Relaxed surfaces of Zn (P63/mmc)

Miller indices refer to the conventional cell with roughly a = 2.6 Å, c = 9.8 Å. A slab's termination, or an adsorbate's site, needn't be the most stable one. Unless it was free, the lattice is the bulk crystal's, which may come from another functional.

A (0001) slab (Zn4), relaxed in RPBE with the first 2 atoms held:
4
Lattice="2.6747 0 0 -1.3373 2.3164 0 0 0 21.7155" pbc="T T F"
Zn 0 1.544 9.562
Zn 0 0 12.154
Zn 0 0 7.008
Zn 1.337 0.772 14.728

A (0001) slab (Zn4), relaxed in RPBE with the first 2 atoms held:
4
Lattice="2.6747 0 0 -1.3373 2.3164 0 0 0 21.7155" pbc="T T F"
Zn 0 0 5.758
Zn 0 1.544 8.312
Zn 0 0 10.767
Zn 1.337 0.772 13.318

A (0001) slab with H added as an adsorbate (HZn16), relaxed in RPBE with the first 8 atoms held:
17
Lattice="5.3494 0 0 -2.6747 4.6327 0 0 0 21.7155" pbc="T T F"
Zn 1.337 0.772 5.738
Zn 4.012 0.772 5.738
Zn 0 3.088 5.738
Zn 2.675 3.088 5.738
Zn 0 0 8.312
Zn 2.675 0 8.312
Zn -1.337 2.316 8.312
Zn 1.337 2.316 8.312
Zn 0 1.544 10.799
Zn 2.675 1.55 10.752
Zn -1.343 3.857 10.752
Zn 1.343 3.857 10.752
Zn 2.675 0 13.069
Zn 1.389 2.346 13.25
Zn 3.961 2.346 13.25
Zn 2.675 4.574 13.25
H 0 1.544 14.186

A (0001) slab with H added as an adsorbate (HZn16), relaxed in RPBE with the first 8 atoms held:
17
Lattice="5.3494 0 0 -2.6747 4.6327 0 0 0 21.7155" pbc="T T F"
Zn 1.337 0.772 5.738
Zn 4.012 0.772 5.738
Zn 0 3.088 5.738
Zn 2.675 3.088 5.738
Zn 0 0 8.312
Zn 2.675 0 8.312
Zn -1.337 2.316 8.312
Zn 1.337 2.316 8.312
Zn 2.675 1.544 10.624
Zn 0 1.558 10.81
Zn -1.325 3.854 10.81
Zn 1.325 3.854 10.81
Zn 0 0 13.077
Zn 2.675 0.046 13.252
Zn 1.377 2.293 13.252
Zn 3.972 2.293 13.252
H 0 3.088 14.21

A (0001) slab with H added as an adsorbate (HZn16), relaxed in RPBE with the first 8 atoms held:
17
Lattice="5.3494 0 0 -2.6747 4.6327 0 0 0 21.7155" pbc="T T F"
Zn 0 0 5.758
Zn 2.675 0 5.758
Zn -1.337 2.316 5.758
Zn 1.337 2.316 5.758
Zn 0 1.544 8.312
Zn 2.675 1.544 8.312
Zn -1.337 3.861 8.312
Zn 1.337 3.861 8.312
Zn 2.675 0 10.618
Zn 0 0.013 10.802
Zn -1.326 2.31 10.802
Zn 1.326 2.31 10.802
Zn 2.675 3.088 13.055
Zn 1.375 0.75 13.248
Zn 3.974 0.75 13.248
Zn 0 3.132 13.248
H 0 1.544 14.207

A (0001) slab with H added as an adsorbate (HZn16), relaxed in RPBE with the first 8 atoms held:
17
Lattice="5.3494 0 0 -2.6747 4.6327 0 0 0 21.7155" pbc="T T F"
Zn 0 0 5.758
Zn 2.675 0 5.758
Zn -1.337 2.316 5.758
Zn 1.337 2.316 5.758
Zn 0 1.544 8.312
Zn 2.675 1.544 8.312
Zn -1.337 3.861 8.312
Zn 1.337 3.861 8.312
Zn 0.011 0.007 10.749
Zn 2.663 0.007 10.749
Zn -1.337 2.316 10.682
Zn 1.337 2.303 10.749
Zn 4.012 0.769 13.224
Zn 0.003 3.09 13.224
Zn 2.672 3.09 13.224
Zn 1.337 0.772 14.139
H 1.337 0.772 15.713

A (0001) slab with CO2H added as an adsorbate (CHO2Zn16), relaxed in RPBE with the first 8 atoms held:
20
Lattice="5.3494 0 0 -2.6747 4.6327 0 0 0 21.7155" pbc="T T F"
Zn 0 0 5.758
Zn 2.675 0 5.758
Zn -1.337 2.316 5.758
Zn 1.337 2.316 5.758
Zn 0 1.544 8.312
Zn 2.675 1.544 8.312
Zn -1.337 3.861 8.312
Zn 1.337 3.861 8.312
Zn 0.001 0.002 10.681
Zn 2.673 0.002 10.681
Zn 1.337 2.294 10.72
Zn 4.012 2.283 10.865
Zn 1.337 3.941 13.082
Zn -1.337 3.992 13.094
Zn 0.005 1.646 13.756
Zn 2.67 1.646 13.757
O -0.197 1.656 15.822
O 2.871 1.656 15.823
C 4.012 1.663 16.379
H 4.012 1.678 17.488

A (0001) slab with CO2H added as an adsorbate (CHO2Zn16), relaxed in RPBE with the first 8 atoms held:
20
Lattice="5.3494 0 0 -2.6747 4.6327 0 0 0 21.7155" pbc="T T F"
Zn 1.337 0.772 5.738
Zn 4.012 0.772 5.738
Zn 0 3.088 5.738
Zn 2.675 3.088 5.738
Zn 0 0 8.312
Zn 2.675 0 8.312
Zn -1.337 2.316 8.312
Zn 1.337 2.316 8.312
Zn -0.003 1.56 10.663
Zn 2.678 1.56 10.663
Zn 1.337 3.897 10.736
Zn -1.337 3.917 10.962
Zn 4.012 2.137 13.085
Zn 1.337 2.202 13.061
Zn 0.006 4.498 13.735
Zn 2.669 4.498 13.735
O -2.478 4.469 15.801
O -0.197 4.469 15.801
C -1.337 4.458 16.358
H -1.337 4.437 17.468

A (0001) slab (Zn16), relaxed in RPBE with the first 8 atoms held:
16
Lattice="5.3494 0 0 -2.6747 4.6327 0 0 0 21.7155" pbc="T T F"
Zn 0 0 5.758
Zn 2.675 0 5.758
Zn -1.337 2.316 5.758
Zn 1.337 2.316 5.758
Zn 0 1.544 8.312
Zn 2.675 1.544 8.312
Zn -1.337 3.861 8.312
Zn 1.337 3.861 8.312
Zn 0 0.002 10.719
Zn 2.675 0.002 10.719
Zn -1.337 2.319 10.718
Zn 1.337 2.319 10.715
Zn 0 1.547 13.146
Zn 2.675 1.547 13.146
Zn -1.337 3.864 13.141
Zn 1.337 3.863 13.141

A (0001) slab with H added as an adsorbate (HZn16), relaxed in RPBE with the first 8 atoms held:
17
Lattice="5.3494 0 0 -2.6747 4.6327 0 0 0 21.7155" pbc="T T F"
Zn 0 0 5.758
Zn 2.675 0 5.758
Zn -1.337 2.316 5.758
Zn 1.337 2.316 5.758
Zn 0 1.544 8.312
Zn 2.675 1.544 8.312
Zn -1.337 3.861 8.312
Zn 1.337 3.861 8.312
Zn 1.336 2.308 10.74
Zn -2.672 4.632 10.744
Zn -0.006 4.632 10.749
Zn 4.01 2.313 10.8
Zn 1.337 3.849 13.078
Zn 0.051 1.504 13.258
Zn 2.619 1.503 13.272
Zn -1.339 3.911 13.284
H 4.016 2.298 14.201

A (0001) slab with H added as an adsorbate (HZn16), relaxed in RPBE with the first 8 atoms held:
17
Lattice="5.3494 0 0 -2.6747 4.6327 0 0 0 21.7155" pbc="T T F"
Zn 0 0 5.758
Zn 2.675 0 5.758
Zn -1.337 2.316 5.758
Zn 1.337 2.316 5.758
Zn 0 1.544 8.312
Zn 2.675 1.544 8.312
Zn -1.337 3.861 8.312
Zn 1.337 3.861 8.312
Zn 1.337 2.311 10.603
Zn 4.012 2.292 10.813
Zn 0.011 4.632 10.812
Zn 2.664 4.632 10.812
Zn -1.337 3.844 13.08
Zn 0.039 1.548 13.266
Zn 2.636 1.548 13.267
Zn 1.337 3.794 13.263
H 4.012 0.75 14.227

A (0001) slab with H added as an adsorbate (HZn16), relaxed in RPBE with the first 8 atoms held:
17
Lattice="5.3494 0 0 -2.6747 4.6327 0 0 0 21.7155" pbc="T T F"
Zn 1.337 0.772 5.738
Zn 4.012 0.772 5.738
Zn 0 3.088 5.738
Zn 2.675 3.088 5.738
Zn 0 0 8.312
Zn 2.675 0 8.312
Zn -1.337 2.316 8.312
Zn 1.337 2.316 8.312
Zn 2.675 1.544 10.659
Zn 0 1.527 10.772
Zn -1.353 3.869 10.772
Zn 1.353 3.869 10.772
Zn 2.675 0.001 13.179
Zn 1.338 2.316 13.179
Zn 4.012 2.316 13.179
Zn 0 0 14.08
H 0 0 15.657
